Relaxed crystal structures

YbZn (Pm-3m), relaxed in r2SCAN:
{"group": "Pm-3m", "cell": {"a": 3.545}, "sites": [["Yb", "1a", 0, 0, 0], ["Zn", "1b", 0.5, 0.5, 0.5]]}

TiCu2Zn (Fm-3m), relaxed in r2SCAN:
{"group": "Fm-3m", "cell": {"a": 5.933}, "sites": [["Ti", "4a", 0, 0, 0], ["Zn", "4b", 0.5, 0.5, 0.5], ["Cu", "8c", 0.25, 0.25, 0.25]]}

TiAu2Zn (Fm-3m), relaxed in r2SCAN:
{"group": "Fm-3m", "cell": {"a": 6.376}, "sites": [["Ti", "4a", 0, 0, 0], ["Zn", "4b", 0.5, 0.5, 0.5], ["Au", "8c", 0.25, 0.25, 0.25]]}

LiTiCuZn (F-43m), relaxed in r2SCAN:
{"group": "F-43m", "cell": {"a": 6.037}, "sites": [["Ti", "4a", 0, 0, 0], ["Li", "4b", 0.5, 0.5, 0.5], ["Cu", "4c", 0.25, 0.25, 0.25], ["Zn", "4d", 0.75, 0.75, 0.75]]}

TiCuAuZn (F-43m), relaxed in r2SCAN:
{"group": "F-43m", "cell": {"a": 6.175}, "sites": [["Ti", "4a", 0, 0, 0], ["Zn", "4b", 0.5, 0.5, 0.5], ["Cu", "4c", 0.25, 0.25, 0.25], ["Au", "4d", 0.75, 0.75, 0.75]]}

ScZnH (P4/mmm), relaxed in r2SCAN:
{"group": "P4/mmm", "cell": {"a": 3.12, "c": 3.866}, "sites": [["Sc", "1a", 0, 0, 0], ["Zn", "1d", 0.5, 0.5, 0.5], ["H", "1c", 0.5, 0.5, 0]]}

TiAu2Zn (P4/mmm), relaxed in r2SCAN:
{"group": "P4/mmm", "cell": {"a": 3.039, "c": 7.058}, "sites": [["Ti", "1a", 0, 0, 0], ["Zn", "1b", 0, 0, 0.5], ["Au", "2h", 0.5, 0.5, 0.2606]]}

ZrAu2Zn (P4/mmm), relaxed in r2SCAN:
{"group": "P4/mmm", "cell": {"a": 3.148, "c": 7.083}, "sites": [["Zr", "1a", 0, 0, 0], ["Zn", "1b", 0, 0, 0.5], ["Au", "2h", 0.5, 0.5, 0.2769]]}

TiAu2Zn (P4/mmm), relaxed in r2SCAN:
{"group": "P4/mmm", "cell": {"a": 4.375, "c": 3.489}, "sites": [["Ti", "1a", 0, 0, 0], ["Zn", "1c", 0.5, 0.5, 0], ["Au", "2e", 0, 0.5, 0.5]]}

TiAu2Zn (P4/mmm), no spin, relaxed in r2SCAN:
{"group": "P4/mmm", "cell": {"a": 4.62, "c": 3.087}, "sites": [["Ti", "1a", 0, 0, 0], ["Zn", "1c", 0.5, 0.5, 0], ["Au", "2e", 0, 0.5, 0.5]]}

HgZn (P4/mmm), relaxed in r2SCAN:
{"group": "P4/mmm", "cell": {"a": 3.757, "c": 2.756}, "sites": [["Hg", "1a", 0, 0, 0], ["Zn", "1d", 0.5, 0.5, 0.5]]}

HfAu2Zn (P4/mmm), relaxed in r2SCAN:
{"group": "P4/mmm", "cell": {"a": 3.148, "c": 6.999}, "sites": [["Hf", "1a", 0, 0, 0], ["Zn", "1b", 0, 0, 0.5], ["Au", "2h", 0.5, 0.5, 0.2717]]}

LiZn2Al (Fm-3m), relaxed in PBE:
{"group": "Fm-3m", "cell": {"a": 6.23}, "sites": [["Li", "4a", 0, 0, 0], ["Al", "4b", 0.5, 0.5, 0.5], ["Zn", "8c", 0.25, 0.25, 0.25]]}

LiZn2Ga (Fm-3m), relaxed in PBE:
{"group": "Fm-3m", "cell": {"a": 6.25}, "sites": [["Li", "4a", 0, 0, 0], ["Ga", "4b", 0.5, 0.5, 0.5], ["Zn", "8c", 0.25, 0.25, 0.25]]}

ZrAu2Zn (Fm-3m), relaxed in r2SCAN:
{"group": "Fm-3m", "cell": {"a": 6.577}, "sites": [["Zr", "4a", 0, 0, 0], ["Zn", "4b", 0.5, 0.5, 0.5], ["Au", "8c", 0.25, 0.25, 0.25]]}
